Relaxed structures: R-3m CdCl2(0001) on R-3m KBiS2(11-20)

8 cells of CdCl2(0001) on 2 of KBiS2(11-20), with [1-210] along [1-10-1]; the film is strained by +3.2% and −0.8% in the plane and −1.0% along its normal. The learned potential PET-MAD placed the film on the substrate, for up to three pairs of terminations. DFT then relaxed up to 6 Å on each side of the interface, with the rest of the substrate held and the rest of the film rigid, and the same atoms of each slab alone.

The interface (18 Bi, 32 Cd, 64 Cl, 18 K and 36 S atoms), relaxed in r2SCAN+rVV10:
168
Lattice="2.3717 7.3547 0 -11.8584 7.3547 0 0 0 53.76" pbc="T T F"
K -11.853 7.352 6.889
K -4.738 7.352 6.889
S -7.149 5.235 7.183
S -0.034 5.235 7.183
S -9.457 9.485 7.185
S -2.342 9.485 7.185
Bi -2.378 3.676 7.362
Bi -7.121 11.031 7.362
Bi -5.935 3.682 8.933
Bi 1.18 3.682 8.933
S -1.221 2.101 9.054
S -3.524 5.255 9.057
S -5.965 9.456 9.054
S -8.268 12.61 9.057
K -8.302 7.356 9.173
K -1.187 7.356 9.173
K -11.855 7.354 11.178
K -4.74 7.354 11.178
S -7.145 5.259 11.321
S -0.03 5.259 11.321
S -9.456 9.453 11.321
S -2.341 9.453 11.321
Bi -2.373 3.677 11.37
Bi -7.117 11.032 11.37
S -1.186 2.103 13.287
Bi -5.929 3.677 13.287
Bi 1.186 3.677 13.287
S -3.558 5.252 13.287
K -8.301 7.355 13.287
K -1.186 7.355 13.287
S -5.929 9.457 13.287
S -8.301 12.607 13.287
K 0 0 15.341
Bi -2.372 3.677 15.341
S -7.115 5.252 15.341
S 0 5.252 15.341
K -4.743 7.355 15.341
S -9.487 9.457 15.341
S -2.372 9.457 15.341
Bi -7.115 11.032 15.341
S -1.186 2.103 17.395
Bi -5.929 3.677 17.395
Bi 1.186 3.677 17.395
S -3.558 5.252 17.395
K -8.301 7.355 17.395
K -1.186 7.355 17.395
S -5.929 9.457 17.395
S -8.301 12.607 17.395
Bi -2.361 3.677 19.316
Bi -7.105 11.04 19.315
S -0.037 5.25 19.364
S -7.156 5.26 19.352
S -9.463 9.46 19.372
S -2.35 9.455 19.37
K -4.746 7.35 19.51
K -9.488 14.699 19.517
K -8.319 7.373 21.509
K -1.187 7.361 21.52
S -1.2 2.067 21.629
S -3.513 5.242 21.627
S -5.962 9.461 21.622
Bi -5.92 3.673 21.727
Bi -10.658 11.002 21.738
S -8.278 12.616 21.657
Bi -2.339 3.665 23.32
Bi -7.083 11.051 23.332
S -0.073 5.207 23.48
S -7.165 5.258 23.457
S -9.458 9.484 23.504
S -2.374 9.496 23.487
K -4.719 7.339 23.729
K -9.476 14.692 23.891
Cl -0.177 2.012 26.674
Cl -2.823 4.833 26.714
Cl -9.361 6.609 26.689
Cl 1.126 5.759 26.779
Cl -5.45 7.561 26.781
Cl -1.597 8.409 26.806
Cl -8.076 10.338 26.796
Cl -4.309 11.173 26.773
Cd -9.809 8.789 28.05
Cd -4.493 3.246 28.108
Cd -0.616 4.197 28.053
Cd -7.163 5.995 28.094
Cd 0.561 7.866 28.244
Cd -8.624 12.468 28.242
Cd -3.274 6.931 28.259
Cd -5.956 9.71 28.265
Cl -2.299 2.714 29.533
Cl -4.987 5.394 29.549
Cl -7.665 8.133 29.529
Cl -10.346 10.897 29.519
Cl -1.093 6.274 29.595
Cl -11.457 7.313 29.577
Cl -3.777 9.087 29.62
Cl -6.45 11.897 29.615
Cl -4.472 3.188 32.492
Cl -0.618 4.107 32.492
Cl -7.14 5.946 32.492
Cl -3.286 6.865 32.492
Cl 0.568 7.784 32.492
Cl -9.809 8.704 32.492
Cl -5.955 9.623 32.492
Cl -8.623 12.381 32.492
Cd -2.3 2.581 33.908
Cd -4.968 5.339 33.908
Cd -1.114 6.259 33.908
Cd -11.49 7.178 33.908
Cd -7.636 8.097 33.908
Cd -3.783 9.017 33.908
Cd -10.305 10.855 33.908
Cd -6.451 11.775 33.908
Cl -0.127 1.975 35.323
Cl -2.795 4.733 35.323
Cl 1.059 5.653 35.323
Cl -9.317 6.572 35.323
Cl -5.463 7.491 35.323
Cl -1.609 8.411 35.323
Cl -8.131 10.249 35.323
Cl -4.277 11.169 35.323
Cl -2.298 2.575 38.223
Cl -4.966 5.333 38.223
Cl -1.113 6.252 38.223
Cl -11.489 7.171 38.223
Cl -7.635 8.091 38.223
Cl -3.781 9.01 38.223
Cl -10.303 10.849 38.223
Cl -6.449 11.768 38.223
Cd -0.126 1.968 39.64
Cd -2.794 4.726 39.64
Cd 1.06 5.646 39.64
Cd -9.316 6.565 39.64
Cd -5.462 7.484 39.64
Cd -1.608 8.404 39.64
Cd -8.13 10.242 39.64
Cd -4.277 11.162 39.64
Cl -4.475 3.201 41.055
Cl -0.621 4.12 41.055
Cl -7.143 5.959 41.055
Cl -3.289 6.879 41.055
Cl 0.565 7.798 41.055
Cl -9.811 8.717 41.055
Cl -5.957 9.637 41.055
Cl -8.625 12.395 41.055
Cl -0.129 1.901 44.012
Cl -2.797 4.659 44.012
Cl 1.057 5.579 44.012
Cl -9.319 6.498 44.012
Cl -5.465 7.417 44.012
Cl -1.611 8.336 44.012
Cl -8.134 10.175 44.012
Cl -4.28 11.095 44.012
Cd -4.479 3.134 45.424
Cd -0.625 4.053 45.424
Cd -7.147 5.891 45.424
Cd -3.293 6.811 45.424
Cd 0.561 7.73 45.424
Cd -9.816 8.65 45.424
Cd -5.962 9.569 45.424
Cd -8.63 12.327 45.424
Cl -2.307 2.523 46.841
Cl -4.975 5.281 46.841
Cl -1.121 6.2 46.841
Cl -7.643 8.039 46.841
Cl -3.789 8.958 46.841
Cl -10.311 10.797 46.841
Cl -6.457 11.716 46.841
Cl -9.125 14.474 46.841

The strained slab of R-3m CdCl2(0001) alone (32 Cd and 64 Cl atoms), relaxed in r2SCAN+rVV10:
96
Lattice="2.3717 7.3547 0 -11.8584 7.3547 0 0 0 33.6" pbc="T T F"
Cl -0.141 2.044 6.734
Cl -2.809 4.802 6.734
Cl 1.045 5.721 6.734
Cl -9.331 6.641 6.734
Cl -5.477 7.56 6.734
Cl -1.623 8.479 6.734
Cl -8.145 10.318 6.734
Cl -4.291 11.237 6.734
Cd -4.488 3.272 8.154
Cd -0.634 4.191 8.154
Cd -7.156 6.03 8.154
Cd -3.302 6.949 8.154
Cd 0.552 7.869 8.154
Cd -9.824 8.788 8.154
Cd -5.97 9.707 8.154
Cd -8.639 12.466 8.154
Cl -2.315 2.663 9.566
Cl -4.984 5.421 9.566
Cl -1.13 6.34 9.566
Cl -11.506 7.26 9.566
Cl -7.652 8.179 9.566
Cl -3.798 9.098 9.566
Cl -10.32 10.937 9.566
Cl -6.466 11.856 9.566
Cl -4.486 3.202 12.516
Cl -0.632 4.122 12.516
Cl -7.154 5.96 12.516
Cl -3.3 6.88 12.516
Cl 0.554 7.799 12.516
Cl -9.822 8.718 12.516
Cl -5.968 9.638 12.516
Cl -8.636 12.396 12.516
Cd -2.313 2.596 13.932
Cd -4.982 5.354 13.932
Cd -1.128 6.273 13.932
Cd -11.504 7.193 13.932
Cd -7.65 8.112 13.932
Cd -3.796 9.031 13.932
Cd -10.318 10.87 13.932
Cd -6.464 11.789 13.932
Cl -0.14 1.99 15.348
Cl -2.808 4.748 15.348
Cl 1.046 5.668 15.348
Cl -9.33 6.587 15.348
Cl -5.476 7.506 15.348
Cl -1.622 8.425 15.348
Cl -8.145 10.264 15.348
Cl -4.29 11.184 15.348
Cl -2.312 2.589 18.248
Cl -4.98 5.347 18.248
Cl -1.126 6.267 18.248
Cl -11.502 7.186 18.248
Cl -7.648 8.105 18.248
Cl -3.794 9.025 18.248
Cl -10.316 10.863 18.248
Cl -6.462 11.783 18.248
Cd -0.139 1.983 19.664
Cd -2.808 4.741 19.664
Cd 1.046 5.661 19.664
Cd -9.33 6.58 19.664
Cd -5.476 7.499 19.664
Cd -1.622 8.418 19.664
Cd -8.144 10.257 19.664
Cd -4.29 11.177 19.664
Cl -4.488 3.216 21.08
Cl -0.634 4.135 21.08
Cl -7.156 5.974 21.08
Cl -3.302 6.893 21.08
Cl 0.552 7.813 21.08
Cl -9.824 8.732 21.08
Cl -5.971 9.651 21.08
Cl -8.639 12.409 21.08
Cl -0.142 1.916 24.037
Cl -2.811 4.674 24.037
Cl 1.043 5.593 24.037
Cl -9.333 6.513 24.037
Cl -5.479 7.432 24.037
Cl -1.625 8.351 24.037
Cl -8.147 10.19 24.037
Cl -4.293 11.109 24.037
Cd -4.492 3.148 25.449
Cd -0.639 4.068 25.449
Cd -7.161 5.906 25.449
Cd -3.307 6.826 25.449
Cd 0.547 7.745 25.449
Cd -9.829 8.664 25.449
Cd -5.975 9.584 25.449
Cd -8.643 12.342 25.449
Cl -2.32 2.538 26.866
Cl -4.988 5.296 26.866
Cl -1.134 6.215 26.866
Cl -7.656 8.054 26.866
Cl -3.802 8.973 26.866
Cl -10.324 10.812 26.866
Cl -6.47 11.731 26.866
Cl -9.138 14.489 26.866
